Relaxed surfaces of Ag3Au2 (C2/m)

Miller indices refer to the conventional cell with roughly a = 9.3 Å, b = 4.1 Å, c = 6.6 Å, beta = 134.6°. A slab's termination, or an adsorbate's site, needn't be the most stable one. Unless it was free, the lattice is the bulk crystal's, which may come from another functional.

A (13-1) slab (48 Ag and 32 Au atoms), relaxed in r2SCAN+rVV10:
80
Lattice="10.3701 0 0 -4.0172 12.3258 0 0 0 25.0603" pbc="T T F"
Ag -3.905 12.317 7.376
Ag 0.076 4.057 7.603
Ag -1.928 10.265 7.606
Au 2.026 1.995 7.842
Au 0.015 8.199 7.883
Au 1.93 6.142 8.075
Au -0.038 12.315 8.063
Ag 3.913 4.064 8.273
Ag 1.917 10.235 8.275
Ag 5.958 1.978 8.514
Ag 3.935 8.112 8.517
Ag 5.99 6.028 8.783
Ag 3.956 12.197 8.754
Au 7.941 3.967 9.017
Au 5.926 10.091 8.966
Au -0.492 1.921 9.298
Au -2.479 8.057 9.265
Ag -0.517 5.999 9.554
Ag -2.428 12.161 9.689
Ag 1.576 3.938 9.917
Ag -0.423 10.096 9.94
Ag 3.611 1.881 10.179
Ag 1.597 8.023 10.184
Au 3.6 5.951 10.383
Au 1.595 12.123 10.384
Au 5.58 3.882 10.616
Au 3.576 10.043 10.61
Ag 7.553 1.807 10.908
Ag 5.558 7.977 10.884
Ag 7.554 5.91 11.18
Ag 5.541 12.072 11.187
Ag -0.809 3.834 11.465
Ag -2.824 9.978 11.473
Au -0.806 7.899 11.743
Au 1.197 1.765 11.751
Au 1.175 5.843 12.014
Au -0.819 12.013 12.037
Ag 3.174 3.791 12.282
Ag 1.177 9.948 12.281
Ag 5.167 1.715 12.533
Ag 3.165 7.857 12.527
Ag 5.158 5.78 12.778
Ag 3.138 11.95 12.78
Au 7.157 3.729 13.047
Au 5.134 9.885 13.023
Au 9.138 1.673 13.317
Au 7.135 7.807 13.309
Ag -1.229 5.738 13.595
Ag -3.231 11.92 13.587
Ag 0.778 3.662 13.88
Ag -1.226 9.826 13.873
Ag 2.774 1.595 14.176
Ag 0.779 7.764 14.152
Au 2.752 5.69 14.444
Au 0.739 11.854 14.45
Au 4.732 3.621 14.677
Au 2.72 9.775 14.676
Ag 6.735 1.549 14.877
Ag 4.721 7.691 14.881
Ag 6.756 5.634 15.143
Ag 4.738 11.801 15.12
Ag 6.743 9.736 15.371
Ag 8.849 3.573 15.506
Au 0.441 1.515 15.795
Au -1.546 7.651 15.762
Au 0.391 5.605 16.043
Au -1.611 11.807 16.094
Ag 2.343 3.544 16.278
Ag 0.359 9.7 16.306
Ag 4.397 1.46 16.543
Ag 2.374 7.594 16.547
Ag 4.419 5.508 16.788
Ag 2.398 11.663 16.785
Au 6.402 3.43 16.986
Au 4.353 9.583 16.997
Au 8.318 1.373 17.177
Au 6.306 7.577 17.218
Ag 8.257 5.515 17.457
Ag 6.243 11.633 17.454
Ag -2.15 9.581 17.685

A (11-1) slab (30 Ag and 20 Au atoms), relaxed in r2SCAN+rVV10:
50
Lattice="6.482 0 0 -0.0184 7.6189 0 0 0 31.6443" pbc="T T F"
Ag 6.429 7.61 7.384
Ag 0.614 2.736 7.959
Ag 3.841 6.529 7.977
Au 4.534 1.647 8.562
Au 1.274 5.44 8.573
Au 1.989 0.581 9.209
Au 5.181 4.366 9.18
Ag 2.635 3.301 9.857
Ag 5.815 7.06 10.004
Ag 0.013 2.187 10.653
Ag 3.219 5.98 10.664
Ag 3.874 1.108 11.34
Ag 0.641 4.89 11.351
Au 1.3 0.011 12.027
Au 4.532 3.821 12.013
Au 1.949 2.754 12.698
Au 5.173 6.557 12.717
Ag 5.84 1.663 13.399
Ag 2.59 5.468 13.416
Ag 3.247 0.574 14.096
Ag -0.003 4.383 14.102
Ag 3.89 3.297 14.784
Ag 0.639 7.106 14.79
Au 1.307 2.206 15.471
Au 4.538 6.014 15.485
Au 5.194 1.135 16.159
Au 1.943 4.943 16.174
Ag 2.611 0.043 16.855
Ag 5.842 3.852 16.86
Ag 3.253 2.766 17.542
Ag 0.003 6.575 17.548
Ag 0.66 1.681 18.228
Ag 3.893 5.486 18.245
Au 4.559 0.591 18.927
Au 1.301 4.395 18.947
Au 5.201 3.328 19.631
Au 1.95 7.138 19.618
Ag 2.609 2.259 20.293
Ag 5.858 6.041 20.304
Ag 0.031 1.168 20.981
Ag 3.237 4.962 20.991
Ag 3.917 0.088 21.64
Ag 0.615 3.848 21.787
Au 1.261 6.568 22.435
Au 4.551 2.783 22.465
Au 1.976 1.709 23.071
Au 5.199 5.502 23.083
Ag 5.891 0.62 23.667
Ag 2.636 4.412 23.685
Ag 3.285 7.158 24.261
